Relaxed surfaces of Ba4CuZn3Si19 (R3c)

Miller indices refer to the conventional cell with roughly a = 14.7 Å, c = 18.0 Å. A slab's termination, or an adsorbate's site, needn't be the most stable one. Unless it was free, the lattice is the bulk crystal's, which may come from another functional.

A (10-14) slab (24 Ba, 6 Cu, 114 Si and 18 Zn atoms), relaxed in r2SCAN with the first 54 atoms held:
162
Lattice="14.7037 0 0 0 18.007 0 0 0 28.0458" pbc="T T F"
Si 5.055 6.465 12.142
Si 9.649 15.469 12.142
Si 3.68 4.491 12.442
Ba 11.051 4.475 12.44
Zn 7.354 5.693 12.445
Ba 7.352 8.995 12.434
Ba 3.653 13.478 12.44
Si 11.024 13.495 12.442
Zn 7.349 14.697 12.445
Ba 7.352 17.998 12.434
Si 7.358 3.334 12.457
Si 7.346 12.338 12.457
Si 5.109 2.563 12.788
Si 9.594 11.566 12.788
Si 10.471 1.132 13.293
Si 4.233 10.135 13.293
Si 0 4.848 13.439
Si 0 13.852 13.439
Ba 1.843 1.519 13.485
Si 12.86 1.493 13.501
Si 1.844 10.496 13.501
Ba 12.86 10.523 13.485
Si 13.868 7.119 13.551
Si 0.836 16.123 13.551
Si 4.632 7.886 14.03
Si 10.078 7.895 14.027
Si 4.626 16.899 14.027
Si 10.072 16.89 14.03
Si 8.704 2.522 14.289
Si 5.999 11.526 14.289
Si 2.24 4.826 14.361
Si 12.464 13.83 14.361
Si 8.228 6.473 14.587
Si 0.833 8.574 14.578
Si 6.476 15.476 14.587
Si 13.871 17.578 14.578
Si 5.144 1.126 14.782
Si 13.3 3.461 14.844
Si 9.56 10.129 14.782
Si 1.404 12.465 14.844
Zn 2.7 7.096 15.13
Zn 12.006 7.1 15.129
Zn 2.698 16.104 15.129
Zn 12.004 16.1 15.13
Cu 7.352 1.089 15.54
Cu 7.352 10.092 15.54
Ba 5.542 4.482 15.619
Si 9.188 4.5 15.62
Si 6.497 7.92 15.563
Si 5.516 13.503 15.62
Ba 9.162 13.486 15.619
Si 8.207 16.924 15.563
Si 11.574 4.822 15.904
Si 3.13 13.826 15.904
Si 12.294 0.5 7.691
Si 2.409 9.503 7.691
Ba 14.63 2.859 7.923
Si 14.45 6.125 7.942
Ba 0.073 11.862 7.923
Si 0.254 15.128 7.942
Ba 11.327 7.807 8.449
Ba 3.377 16.811 8.449
Si 3.328 7.537 8.537
Zn 0.434 8.356 8.455
Si 11.375 16.541 8.537
Zn 14.27 17.36 8.455
Si 1.949 5.733 8.786
Si 12.755 14.736 8.786
Si 11.549 4.139 9.247
Si 3.155 13.143 9.247
Si 6.571 1.128 9.326
Si 7.348 7.98 9.333
Si 8.133 10.131 9.326
Si 7.356 16.983 9.333
Ba 5.364 4.256 9.434
Ba 9.339 13.26 9.434
Si 9.31 4.484 9.476
Si 5.394 13.488 9.476
Si 2.591 1.916 9.644
Si 12.113 10.92 9.644
Si 12.006 1.825 9.659
Si 2.697 10.829 9.659
Si 13.35 5.521 9.977
Si 1.353 14.525 9.977
Si 5.085 7.739 10.105
Si 9.619 16.743 10.105
Si 0.829 0.442 10.344
Si 8.236 2.535 10.339
Si 13.875 9.446 10.344
Si 6.468 11.539 10.339
Si 2.097 4.072 10.554
Si 8.789 6.516 10.551
Si 12.607 13.075 10.554
Si 5.914 15.519 10.551
Zn 4.554 1.127 10.812
Zn 10.15 10.13 10.812
Zn 10.103 1.073 10.867
Zn 4.601 10.076 10.867
Si 13.797 1.887 11.282
Cu 14.607 4.061 11.284
Si 0.906 10.89 11.282
Cu 0.096 13.064 11.284
Si 12.887 7.48 11.391
Si 1.816 16.484 11.391
Ba 1.907 7.521 11.644
Ba 12.797 16.525 11.644
Si 10.503 7.868 11.669
Si 4.2 16.871 11.669
Si 2.266 3.484 16.395
Si 12.438 12.488 16.395
Ba 11.101 1.32 16.498
Ba 3.603 10.324 16.498
Si 14.683 0.334 16.68
Si 3.651 1.517 16.656
Zn 14.643 2.705 16.715
Ba 14.683 6.004 16.653
Si 0.02 9.338 16.68
Si 11.052 10.52 16.656
Zn 0.061 11.708 16.715
Ba 0.02 15.008 16.653
Si 12.492 8.564 16.957
Si 2.211 17.567 16.957
Si 3.129 7.08 17.582
Si 11.575 16.083 17.582
Si 7.164 1.892 17.752
Si 8.037 4.156 17.767
Si 5.548 7.457 17.758
Ba 9.248 7.471 17.827
Si 7.54 10.895 17.752
Si 6.667 13.16 17.767
Ba 5.456 16.475 17.827
Si 9.156 16.46 17.758
Si 2.616 4.877 18.342
Si 11.961 5.079 18.327
Si 12.087 13.881 18.342
Si 2.743 14.083 18.327
Si 1.402 8.545 18.502
Si 13.301 17.548 18.502
Si 4.989 1.608 18.653
Si 9.715 10.612 18.653
Si 8.784 0.561 18.832
Si 6.481 5.552 18.837
Si 5.92 9.564 18.832
Si 8.223 14.556 18.837
Si 13.722 3.532 18.863
Si 0.982 12.536 18.863
Si 12.524 7.297 19.028
Si 2.18 16.301 19.028
Zn 4.764 3.926 19.07
Zn 10.005 3.934 19.123
Zn 4.699 12.938 19.123
Zn 9.94 12.929 19.07
Si 12.619 1.51 19.509
Si 2.085 10.514 19.509
Ba 1.723 1.549 19.601
Ba 12.981 10.552 19.601
Cu 0.007 7.133 19.737
Cu 14.697 16.136 19.737
Si 0.763 4.956 19.823
Si 13.941 13.959 19.823
Si 10.377 1.771 19.931
Si 4.327 10.774 19.931

A (0001) slab (16 Ba, 4 Cu, 76 Si and 12 Zn atoms), relaxed in r2SCAN with the first 45 atoms held:
108
Lattice="14.7037 0 0 -7.3519 12.7338 0 0 0 28.5256" pbc="T T F"
Si 2.726 1.567 12.468
Si 11.983 1.577 12.468
Si 0.876 3.095 12.523
Si 7.346 9.589 12.468
Si -5.109 10.427 12.523
Si 4.233 11.945 12.523
Ba -1.81 5.316 12.833
Si 1.836 5.3 12.839
Si -3.68 8.494 12.839
Ba 3.653 8.509 12.833
Ba -1.843 11.643 12.833
Si 1.844 11.674 12.839
Si 8.185 1.111 13.214
Zn 4.654 2.684 13.242
Zn 10.052 2.689 13.242
Si 4.222 5.09 13.214
Si 9.649 6.533 13.214
Zn 7.349 7.361 13.242
Si -0.855 2.056 13.925
Si 0 8.489 13.899
Si 5.999 10.965 13.925
Si -5.144 12.447 13.925
Ba 7.352 4.245 14.332
Cu 0 0 14.627
Si 0.836 6.385 14.761
Si -2.24 8.817 14.761
Si 1.404 10.265 14.761
Si 7.358 1.1 15.468
Si 5.109 1.938 15.522
Si 10.471 3.456 15.522
Si 4.626 5.812 15.468
Si 10.072 5.822 15.468
Si 6.476 7.34 15.522
Si 3.68 0.005 15.838
Ba 11.051 0.019 15.832
Ba 1.843 3.154 15.832
Si 12.86 3.185 15.838
Si 5.516 9.544 15.838
Ba 9.162 9.56 15.832
Si -0.833 5.356 16.214
Zn -2.7 6.933 16.242
Zn 2.698 6.929 16.242
Si 3.13 9.335 16.214
Si -2.297 10.777 16.214
Zn 0.003 11.606 16.242
Si 0 0 8.269
Ba 0 8.489 8.323
Si 12.493 0.561 8.754
Si 1.592 1.634 8.754
Si 7.971 10.538 8.754
Si -0.099 5.351 9.678
Si -2.236 6.163 9.731
Si 3.133 7.716 9.731
Si 2.767 9.973 9.678
Si -2.668 10.144 9.678
Si -0.897 11.589 9.731
Ba 9.336 1.214 9.907
Ba 3.735 4.042 9.907
Ba 8.984 7.478 9.907
Si 5.528 0.974 9.968
Si 11.096 4.301 9.968
Si 5.431 7.459 9.968
Zn 0.173 3.061 10.089
Zn -4.788 11.053 10.089
Zn 4.614 11.353 10.089
Si 3.17 0.695 10.265
Si 12.517 2.398 10.265
Si 6.368 9.641 10.265
Si 7.352 4.245 10.841
Si 1.332 6.721 10.934
Si -2.197 8.219 10.934
Si 0.865 10.527 10.934
Ba 0 0 11.416
Cu 0 8.489 11.626
Si 6.546 2.15 11.751
Si 9.569 4.594 11.751
Si 5.941 5.99 11.751
Si 8.735 2.463 16.944
Si 5.118 3.937 16.944
Si 8.203 6.333 16.944
Si 0 0 16.954
Ba 0 8.489 17.305
Cu 7.352 4.245 17.549
Si 2.238 0.368 17.771
Si 13.266 1.754 17.771
Si 6.552 10.612 17.771
Si 9.422 0.911 18.549
Si 3.43 4.119 18.549
Si 2.156 6.151 18.539
Si 9.204 7.704 18.549
Si -3.103 7.791 18.539
Si 0.947 11.526 18.539
Si -0.125 5.439 18.561
Si 2.704 9.906 18.561
Si -2.579 10.123 18.561
Ba 5.624 0.866 18.701
Ba 11.142 4.438 18.701
Ba 5.29 7.431 18.701
Zn 0.091 3.096 19.051
Zn -4.716 11.107 19.051
Zn 4.625 11.265 19.051
Si 11.605 0.862 19.194
Si 2.295 2.253 19.194
Si 8.155 9.62 19.194
Si -1.415 6.822 20.015
Si 2.152 8.097 20.015
Si -0.736 10.549 20.015
Cu 0 8.489 20.68

A (21-31) slab (24 Ba, 6 Cu, 114 Si and 18 Zn atoms), relaxed in r2SCAN with the first 78 atoms held:
162
Lattice="10.3948 0 0 -0.0137 23.2395 0 0 0 30.8824" pbc="T T F"
Si 1.933 5.515 12.299
Zn 8.485 5.5 12.315
Si 0.032 6.978 12.367
Ba 7.799 9.283 12.524
Ba 5.178 20.906 12.55
Ba 5.197 3.462 12.574
Ba 2.602 9.269 12.568
Ba 5.157 15.111 12.56
Si 0.03 11.616 12.751
Si 1.92 13.094 12.818
Zn 8.477 13.091 12.787
Si 1.247 15.401 13.041
Si 9.183 15.41 13.081
Cu 7.093 0.219 13.401
Si 3.279 0.266 13.422
Si 1.974 21.492 13.623
Si 5.191 6.968 13.708
Ba -0.01 18.585 13.683
Si 8.353 21.518 13.655
Si 5.228 11.27 13.786
Si 8.404 1.978 13.987
Zn 1.906 2.087 14.026
Si 3.962 18.026 13.95
Si 6.401 18.061 14.022
Si 3.164 5.791 14.357
Si 7.18 5.751 14.367
Si 0.041 8.042 14.584
Zn 3.279 12.472 14.643
Si 7.118 12.493 14.62
Si 5.243 0.215 14.825
Ba 10.385 4.638 14.874
Si 5.149 9.089 14.879
Si 10.38 10.455 14.879
Si 2.589 16.259 14.879
Si 7.787 16.261 14.871
Si 10.379 22.07 14.881
Zn 3.278 20.059 15.114
Si 7.121 20.062 15.135
Si 10.351 1.23 15.218
Si 7.183 3.533 15.387
Si 3.205 3.588 15.448
Cu 1.891 7.19 15.725
Si 8.472 7.241 15.736
Si 3.986 14.503 15.8
Si 6.444 14.473 15.827
Si 5.187 2.322 16.038
Ba 10.355 13.951 16.037
Si 5.221 21.273 15.96
Si 1.981 11.034 16.126
Si 8.397 11.114 16.11
Si 3.202 8.95 16.312
Zn 7.099 9.059 16.346
Si 1.204 17.188 16.638
Si 9.16 17.118 16.675
Si 1.924 19.457 16.949
Zn 8.476 19.442 16.965
Si 0.023 20.921 17.017
Ba 5.162 5.814 17.209
Ba 5.183 11.609 17.199
Ba 5.187 17.404 17.224
Ba 2.593 23.211 17.217
Ba 7.79 23.225 17.174
Si 0.035 2.319 17.4
Zn 8.481 3.794 17.437
Si 1.925 3.797 17.467
Si 1.251 6.104 17.691
Si 9.188 6.113 17.73
Si 3.27 14.208 18.072
Cu 7.084 14.161 18.05
Ba -0.005 9.288 18.333
Si 1.978 12.195 18.272
Si 8.357 12.221 18.305
Si 5.232 1.973 18.436
Si 5.182 20.911 18.357
Si 3.967 8.729 18.6
Si 8.394 15.921 18.637
Si 6.406 8.764 18.672
Zn 1.897 16.029 18.676
Ba 5.169 6.851 7.824
Si 3.325 9.592 8.239
Ba 5.248 12.44 8.189
Cu 7.038 9.49 8.916
Si 8.361 7.718 9.139
Si 5.246 20.5 9.09
Si 2.135 7.905 9.305
Si 4.087 4.085 9.417
Si 8.316 11.243 9.388
Si 5.216 16.083 9.355
Zn 2.038 11.103 9.53
Si 6.398 4.066 9.567
Si 7.177 14.934 9.756
Si 3.273 14.994 9.835
Si 5.06 9.482 10.032
Ba 0.029 13.959 9.962
Zn 3.41 21.734 9.966
Si 6.981 21.695 9.982
Si 5.156 18.355 10.135
Si 10.384 8.237 10.313
Si 7.687 2.343 10.37
Si 2.828 2.437 10.39
Zn 3.253 6.113 10.4
Si 7.19 6.136 10.439
Si 0.097 17.419 10.405
Si 10.326 19.667 10.506
Si 10.285 10.594 10.574
Si 3.209 12.839 10.837
Si 7.182 12.777 10.819
Si 6.448 0.477 11.112
Si 3.995 0.573 11.124
Cu 1.983 16.41 11.078
Si 8.429 16.472 11.086
Si 5.243 7.294 11.233
Ba 10.287 0.081 11.399
Si 5.161 11.55 11.401
Si 1.961 20.389 11.438
Si 8.358 20.442 11.478
Si 3.217 18.285 11.58
Zn 7.061 18.332 11.659
Si 1.225 3.263 11.949
Si 9.161 3.185 12.038
Si 3.129 19.7 19.027
Si 7.167 19.673 19.035
Si 7.129 3.122 19.341
Si 0.031 21.871 19.299
Zn 3.338 3.177 19.355
Si 5.231 14.117 19.395
Ba 10.291 18.517 19.445
Si 10.303 1.076 19.455
Si 7.794 6.947 19.55
Si 10.383 12.765 19.525
Si 5.138 23.033 19.514
Si 2.627 6.996 19.572
Zn 3.307 10.747 19.823
Si 7.101 10.769 19.82
Si 10.352 15.188 19.831
Si 7.128 17.441 20.072
Si 6.312 5.17 20.213
Si 3.206 17.504 20.165
Si 4.047 5.215 20.332
Si 1.963 1.632 20.511
Ba 0.167 4.505 20.507
Cu 1.869 20.988 20.498
Si 8.413 21.059 20.533
Si 3.018 22.874 20.516
Si 5.167 16.233 20.635
Si 5.227 12.026 20.658
Zn 7.24 23.164 20.719
Si 8.502 1.928 20.856
Si 1.091 7.926 21.214
Si 9.168 7.753 21.345
Si 1.455 10.202 21.252
Zn 8.791 10.092 21.429
Ba 2.653 13.903 21.562
Ba 7.764 13.983 21.56
Ba 5.087 19.981 21.672
Si 10.355 11.847 21.794
Si 1.715 17.62 22.037
Si 0.005 16.001 22.088
Zn 8.612 17.649 22.06
Si 0.955 19.787 22.218
Ba 10.372 22.997 22.518
Si 9.012 19.953 22.58

A (11-23) slab (24 Ba, 6 Cu, 114 Si and 18 Zn atoms), relaxed in r2SCAN with the first 69 atoms held:
162
Lattice="10.3948 0 0 0.0046 23.2476 0 0 0 30.3135" pbc="T T F"
Si 7.189 1.434 12.212
Zn 3.291 1.468 12.322
Si 5.241 0.001 12.351
Ba 0.01 9.295 12.548
Ba 2.595 20.894 12.544
Ba 7.793 20.937 12.53
Ba 0.001 3.455 12.551
Ba 0.035 15.108 12.566
Cu 3.307 17.121 12.776
Si 7.12 17.142 12.823
Si 5.156 18.545 12.773
Si 3.946 14.897 13.087
Si 6.404 14.871 13.118
Zn 1.91 6.736 13.409
Si 8.462 6.72 13.424
Si 0.01 0 13.717
Si 3.214 8.788 13.66
Si 7.231 8.778 13.701
Ba 5.233 11.63 13.724
Si 0.048 18.937 13.788
Si 3.264 4.907 14.028
Zn 7.107 4.885 14.026
Si 9.144 12.111 14.015
Si 1.207 12.151 14.024
Si 8.409 1.247 14.296
Si 1.993 1.232 14.376
Si 1.996 17.707 14.536
Si 5.167 22.156 14.532
Zn 8.493 17.746 14.644
Ba 5.208 2.32 14.872
Si 10.363 6.788 14.888
Si 5.204 8.128 14.878
Si 2.604 13.941 14.876
Si 7.801 13.949 14.873
Si 5.212 19.757 14.881
Si 10.364 21.12 14.877
Cu 8.504 10.146 15.1
Si 5.165 5.73 15.24
Si 1.923 10.157 15.151
Si 2.033 3.426 15.484
Si 8.412 3.394 15.458
Si 1.231 15.744 15.732
Zn 7.116 23.012 15.734
Si 9.186 15.708 15.803
Si 3.277 22.989 15.755
Si 0.007 4.652 16.036
Si 10.354 9.004 15.952
Ba 5.203 16.294 16.019
Si 3.217 19.106 16.091
Si 7.195 19.167 16.146
Zn 1.918 21.156 16.353
Si 8.474 21.186 16.356
Si 6.428 13.02 16.64
Si 3.989 13.092 16.675
Si 7.193 10.732 16.86
Si 5.245 9.299 16.999
Zn 3.296 10.766 16.97
Ba 0.035 1.158 17.214
Ba 2.595 6.944 17.192
Ba 7.793 6.987 17.178
Ba 0.005 12.753 17.199
Ba 0.015 18.593 17.196
Cu 3.307 3.171 17.424
Si 5.156 4.595 17.421
Si 7.12 3.192 17.471
Si 3.946 0.947 17.735
Si 6.404 0.921 17.766
Zn 1.914 16.034 18.057
Si 8.466 16.018 18.072
Ba 0.018 0.119 7.884
Si 3.316 22.954 8.828
Si 8.441 20.733 8.851
Zn 2.144 20.903 9.021
Si 0.031 9.701 9.096
Ba 5.369 2.222 9.299
Si 0.033 14.082 9.331
Si 3.184 18.869 9.437
Si 9.272 2.887 9.539
Si 7.292 22.591 9.497
Si 1.184 2.924 9.583
Zn 7.178 18.972 9.654
Si 8.528 15.219 9.839
Si 1.939 15.252 9.812
Ba 5.184 16.204 9.941
Zn 8.612 8.445 9.99
Si 1.769 8.501 9.964
Si 10.383 11.838 10.145
Si 2.636 4.66 10.203
Si 10.378 20.769 10.184
Si 5.075 22.034 10.232
Si 7.92 4.634 10.284
Si 5.164 12.764 10.338
Si 1.954 0.84 10.437
Cu 8.535 0.938 10.438
Si 5.156 10.543 10.567
Si 5.052 19.637 10.596
Si 8.458 17.317 10.845
Si 2.033 17.397 10.869
Si 1.254 6.444 11.006
Si 9.212 6.381 11.147
Zn 7.171 13.741 11.086
Si 3.2 13.754 11.128
Si 10.369 22.983 11.271
Ba 5.169 6.899 11.404
Si 3.165 9.748 11.447
Si 0.008 18.637 11.356
Si 7.184 9.805 11.47
Si 8.491 11.851 11.643
Zn 1.877 11.853 11.674
Si 6.455 3.734 11.995
Si 3.967 3.786 12.026
Ba 5.092 21.02 18.185
Si 3.206 18.107 18.308
Si 10.375 9.3 18.356
Si 7.237 18.093 18.351
Si 0.033 4.958 18.467
Si 3.284 14.221 18.642
Si 9.174 21.362 18.632
Zn 7.151 14.156 18.671
Si 1.244 21.47 18.705
Si 1.981 10.506 19.017
Si 8.371 10.566 18.98
Si 2.01 3.832 19.258
Si 5.16 8.3 19.256
Zn 8.567 3.684 19.377
Ba 5.141 11.681 19.421
Si 5.096 5.899 19.477
Si 10.379 7.161 19.518
Si 10.387 16.116 19.48
Si 5.197 17.462 19.503
Si 7.829 23.186 19.515
Si 2.665 0.009 19.582
Si 5.197 15.028 19.821
Cu 8.583 19.379 19.787
Si 1.935 19.471 19.871
Si 1.961 12.754 20.06
Si 1.176 1.797 20.174
Si 8.416 12.69 20.219
Si 7.229 5.365 20.342
Si 9.288 1.658 20.386
Si 3.235 9.145 20.504
Ba 5.314 2.5 20.569
Si 8.35 7.276 20.644
Zn 7.057 9.212 20.565
Si 0.01 13.952 20.621
Zn 2.103 7.02 20.719
Si 0.021 18.226 20.715
Si 3.321 5.04 20.838
Si 6.762 19.916 21.005
Si 6.335 22.183 21.134
Zn 3.687 20.231 21.416
Si 4.018 22.598 21.482
Ba 2.632 16.281 21.583
Ba 7.812 16.293 21.563
Ba 0.037 10.169 21.689
Si 5.192 18.405 21.74
Ba 10.076 21.589 21.672
Si 6.835 12.59 22.045
Cu 3.266 12.781 21.977
Si 5.122 14.21 22.071
Si 3.708 10.546 22.345
Si 6.052 10.454 22.349

A (01-11) slab (24 Ba, 6 Cu, 114 Si and 18 Zn atoms), relaxed in r2SCAN with the first 65 atoms held:
162
Lattice="14.7037 0 0 -7.3519 22.0459 0 0 0 27.2783" pbc="T T F"
Si 2.243 9.432 11.562
Ba -3.653 13.476 11.575
Si 3.68 13.473 11.591
Si 2.297 17.547 11.676
Si 2.726 1.824 11.833
Si 11.983 1.83 11.825
Si -1.353 10.887 11.933
Si 10.471 5.408 12.056
Si -0.006 8.903 12.214
Si 0 14.335 12.206
Si -0.855 3.295 12.276
Si -0.876 19.897 12.35
Si 2.24 15.229 12.437
Ba 5.542 16.532 12.448
Ba 1.843 5.486 12.481
Si 12.86 5.509 12.459
Si 5.144 6.842 12.456
Si 9.188 16.528 12.465
Ba 7.352 22.038 12.457
Si 8.185 2.17 12.636
Cu 7.352 7.581 12.627
Zn 7.354 13.148 12.748
Si 8.188 18.724 12.689
Si -3.13 16.713 12.853
Si 8.756 11.165 12.987
Zn -4.654 20.247 13.101
Zn 4.652 20.249 13.097
Si 5.109 4.531 13.294
Si 3.672 8.573 13.323
Ba 11.005 8.576 13.307
Si 5.055 12.646 13.408
Si -2.726 18.97 13.566
Si 2.72 18.976 13.558
Si 8.704 5.986 13.665
Si 11.585 0.508 13.788
Si 7.358 4.003 13.947
Si 7.352 9.435 13.939
Si 0.855 20.441 14.008
Si 8.228 14.997 14.082
Ba 5.509 0.586 14.213
Si 9.196 0.609 14.192
Si 2.208 1.942 14.188
Si 5.112 10.328 14.169
Si -1.836 11.628 14.198
Ba 1.81 11.632 14.181
Ba 0 17.138 14.189
Cu 0 2.681 14.359
Si -0.836 13.824 14.422
Si 6.519 19.315 14.369
Zn -0.003 8.248 14.481
Si 10.482 11.813 14.586
Si -1.404 6.265 14.719
Zn -2.698 15.347 14.834
Zn 2.7 15.349 14.83
Ba 11.051 3.676 15.04
Si -5.109 21.677 15.027
Si 3.68 3.673 15.055
Si 2.297 7.746 15.141
Si -4.626 14.07 15.298
Si 4.632 14.075 15.29
Si 13.351 1.086 15.397
Si 3.119 17.654 15.521
Si 0 4.535 15.671
Si 6.497 15.541 15.741
Si 7.346 21.149 15.679
Zn 9.852 12.919 8.116
Si -2.82 11.67 8.286
Si -4.361 15.202 8.668
Ba 0.024 9.851 8.886
Si 7.99 11.906 9.126
Si -2.072 15.409 9.079
Si 5.141 16.583 9.113
Si 7.436 7.438 9.196
Si -1.348 13.156 9.203
Si 0.887 6.625 9.284
Ba 1.571 15.057 9.251
Cu 7.3 17.319 9.324
Zn -0.079 0.885 9.361
Si 1.879 4.562 9.378
Si -5.893 21.063 9.435
Si 4.152 4.686 9.674
Si 12.343 0.382 9.905
Ba 7.427 4.259 9.85
Zn 2.934 7.776 9.885
Zn 11.813 7.927 9.876
Si 5.071 14.394 9.85
Si 3.823 18.234 10.024
Ba -3.836 18.501 9.972
Si 9.779 6.703 10.115
Si 5.156 6.827 10.074
Si -3.071 10.344 10.237
Si 8.728 15.748 10.228
Si 7.303 13.807 10.358
Si 7.474 19.343 10.429
Si 0.875 2.802 10.584
Ba 5.611 10.276 10.697
Si 9.312 10.708 10.727
Si 5.2 20.111 10.665
Si 2.156 11.743 10.839
Si -0.819 7.072 10.878
Si 8.519 8.524 10.93
Cu -0.001 12.483 10.893
Ba 2.06 21.333 10.912
Si -1.876 21.497 10.983
Si 6.517 1.472 11.075
Zn -0.001 18.018 11.11
Si -4.28 21.633 11.111
Si -1.441 16.102 11.235
Zn 4.698 3.067 11.361
Zn 10.104 3.138 11.687
Ba -5.34 17.825 15.685
Si -0.887 10.073 15.792
Ba 7.367 12.249 15.825
Si 2.224 5.444 15.874
Si 9.276 6.806 15.891
Si -2.16 19.112 15.881
Si 5.513 17.784 15.956
Si 8.282 8.969 16.119
Si 0.815 14.392 16.109
Cu 0.052 19.822 16.132
Ba 5.525 6.74 16.197
Zn 7.043 3.32 16.305
Si 11.644 6.963 16.306
Si 8.662 1.472 16.398
Zn 4.806 10.318 16.704
Zn 10.094 10.538 16.697
Si 2.694 9.313 16.82
Si -2.206 16.804 16.786
Si -3.666 20.824 16.802
Ba 3.489 20.799 16.82
Si -2.714 9.167 16.917
Si 4.799 2.929 17.061
Si 1.387 18.164 17.129
Si -0.134 21.833 17.118
Si 8.348 5.104 17.199
Si 0.943 10.72 17.158
Si 4.184 12.64 17.181
Si 5.129 0.607 17.424
Si 12.631 2.086 17.406
Si 0.04 16.248 17.433
Ba 1.657 1.658 17.608
Si 1.813 12.833 17.595
Ba -2.056 12.987 17.578
Si 9.439 14.31 17.664
Ba 0.115 7.244 17.795
Si 10.378 2.09 17.932
Si -0.692 3.941 17.925
Si 6.719 9.423 17.851
Cu 7.187 14.954 17.892
Zn 7.557 20.12 17.894
Zn 12.054 5.264 18.053
Si 5.702 18.634 18.203
Ba 3.732 15.785 18.287
Si -3.864 16.146 18.325
Si 9.981 4.299 18.503
Si 9.554 12.08 18.511
Si 7.371 17.093 18.557
Si 5.937 13.223 18.709
Si -4.911 20.21 18.778
Si 7.385 11.394 18.911
Si -5.191 17.9 18.992
Ba -1.542 19.233 18.992

A (13-41) slab (24 Ba, 6 Cu, 114 Si and 18 Zn atoms), relaxed in r2SCAN with the first 66 atoms held:
162
Lattice="14.6973 0 0 -7.3358 22.0513 0 0 0 27.9637" pbc="T T F"
Si 4.219 4.471 11.79
Si -5.917 20.976 11.932
Cu 2.687 8.012 12.027
Zn 12.006 8.001 12.033
Si 5.116 14.319 12.233
Si 12.401 0.406 12.34
Ba -3.682 18.374 12.286
Si 3.68 18.375 12.265
Si 10.087 6.709 12.493
Si 4.542 6.775 12.464
Si 8.777 15.704 12.614
Si -3.126 10.307 12.704
Si 8.241 8.203 12.842
Si 7.366 13.78 12.872
Si 7.369 19.318 12.941
Si 0.889 2.748 13.005
Ba 7.344 4.905 13.125
Ba 5.504 10.401 13.101
Si 9.189 10.416 13.132
Si 2.302 11.68 13.108
Si 5.119 20.139 13.1
Si -1.824 21.445 13.127
Ba 1.859 21.465 13.112
Si -0.818 7.067 13.29
Zn 0.01 12.499 13.301
Si 6.527 1.583 13.371
Zn 0.013 18.052 13.413
Si -4.207 21.555 13.601
Si -1.399 16.071 13.655
Zn 4.654 3.1 13.761
Cu 10.033 3.112 13.76
Si 2.28 9.351 13.895
Ba -3.685 13.459 13.975
Si 3.677 13.473 13.99
Si 2.305 17.536 14.078
Si 2.735 1.805 14.216
Si 11.887 1.875 14.197
Si 10.481 5.306 14.418
Si -1.403 10.807 14.358
Si -0.891 3.303 14.579
Si 0.02 8.89 14.608
Si 0.023 14.423 14.666
Si -0.882 19.897 14.735
Si 5.056 6.8 14.831
Ba 14.689 0.005 14.858
Si -1.833 5.519 14.856
Ba 1.849 5.543 14.855
Si 2.283 15.23 14.93
Ba 5.507 16.545 14.887
Si 9.192 16.537 14.854
Si 8.272 2.197 14.99
Zn 7.353 7.597 15.038
Zn 7.356 13.147 15.145
Si 8.282 18.778 15.11
Si -3.123 16.722 15.255
Si 8.774 11.176 15.398
Cu -4.655 20.263 15.492
Zn 4.664 20.253 15.499
Si 5.11 4.519 15.698
Si 3.674 8.575 15.731
Ba 11.009 8.574 15.751
Si 5.059 12.657 15.806
Si -2.801 19.026 15.93
Si 2.745 18.96 15.959
Si 8.771 5.904 16.08
Si 11.565 0.507 16.17
Si 12.425 4.336 8.085
Zn -0.044 10.646 8.241
Zn -0.022 4.949 8.402
Si 1.472 8.788 8.355
Si -2.343 10.159 8.764
Si 12.443 2.17 8.853
Si 11.183 5.98 9.044
Ba 3.586 6.243 9.031
Si 1.709 3.468 9.078
Si 0.087 7.167 9.387
Si 0.735 12.594 9.415
Si -0.103 2.149 9.6
Si -2.189 7.881 9.591
Ba 7.315 14.674 9.618
Si 2.252 21.47 9.648
Ba 9.366 9.119 9.757
Si 5.448 9.328 9.936
Si 6.574 11.331 9.895
Zn 7.265 5.665 10.016
Zn 7.35 0.054 10.097
Si 5.776 3.791 10.092
Si 3.035 9.365 10.105
Si 11.019 1.145 10.483
Zn 4.68 12.64 10.524
Ba 3.581 1.193 10.644
Si 9.598 5.249 10.595
Cu 10.045 12.854 10.648
Si 2.222 19.406 10.614
Si -2.759 11.55 10.659
Si 2.536 11.643 10.655
Si -4.348 15.114 10.936
Si -1.723 20.662 10.853
Si -0.936 13.047 11.092
Si -0.037 19.098 11.145
Si 7.271 2.23 11.155
Si 6.463 7.66 11.246
Si 4.935 16.548 11.204
Ba 2.019 14.991 11.286
Si -0.551 16.852 11.33
Si 9.584 2.911 11.429
Si 1.813 4.29 11.374
Ba -0.046 9.785 11.391
Si -2.084 15.149 11.486
Zn -0.012 0.891 11.634
Ba 12.688 4.323 11.605
Si 0.889 6.532 11.59
Si 8.157 11.928 11.558
Zn 7.096 17.251 11.858
Si 0.918 20.463 16.198
Si 9.196 0.506 16.33
Ba 5.316 0.666 16.406
Ba 1.769 11.639 16.409
Si 7.357 3.963 16.479
Si 7.32 9.54 16.462
Si 8.339 14.924 16.522
Si 2.171 1.972 16.562
Si 5.076 10.371 16.601
Si -1.833 11.573 16.594
Si -0.836 13.764 16.773
Ba -0.025 17.207 16.83
Si 6.594 19.342 16.78
Zn -0.155 2.636 16.917
Zn -0.001 8.207 16.889
Zn -2.862 15.04 16.98
Si -1.5 6.36 17.129
Si 10.465 11.697 17.122
Cu 2.61 15.235 17.242
Ba 10.994 3.559 17.311
Si 3.53 3.776 17.31
Si -5.153 21.709 17.292
Si 2.258 7.771 17.542
Si 3.403 17.319 17.533
Si 4.589 14.112 17.715
Si 13.129 0.929 17.891
Si 0.025 4.762 17.864
Si 6.523 15.531 17.925
Si 9.993 13.953 17.97
Si 5.602 17.646 18.037
Ba -5.278 18.047 18.011
Si 7.378 21.263 17.963
Si 2.167 5.474 18.124
Si 9.277 7.11 18.13
Ba 5.508 6.747 18.217
Si -0.855 10.006 18.178
Si 0.834 14.281 18.374
Cu 9.956 9.874 18.531
Si 11.537 7.193 18.692
Si 7.889 8.918 18.727
Ba 7.301 12.225 18.749
Zn 4.225 10.874 18.886
Si 2.762 9.1 19.402
Si -2.738 9.357 19.46
Si 1.002 10.551 19.564
Si 1.913 12.679 19.595
Ba -1.942 12.695 19.715
Si 4.215 13.06 19.851
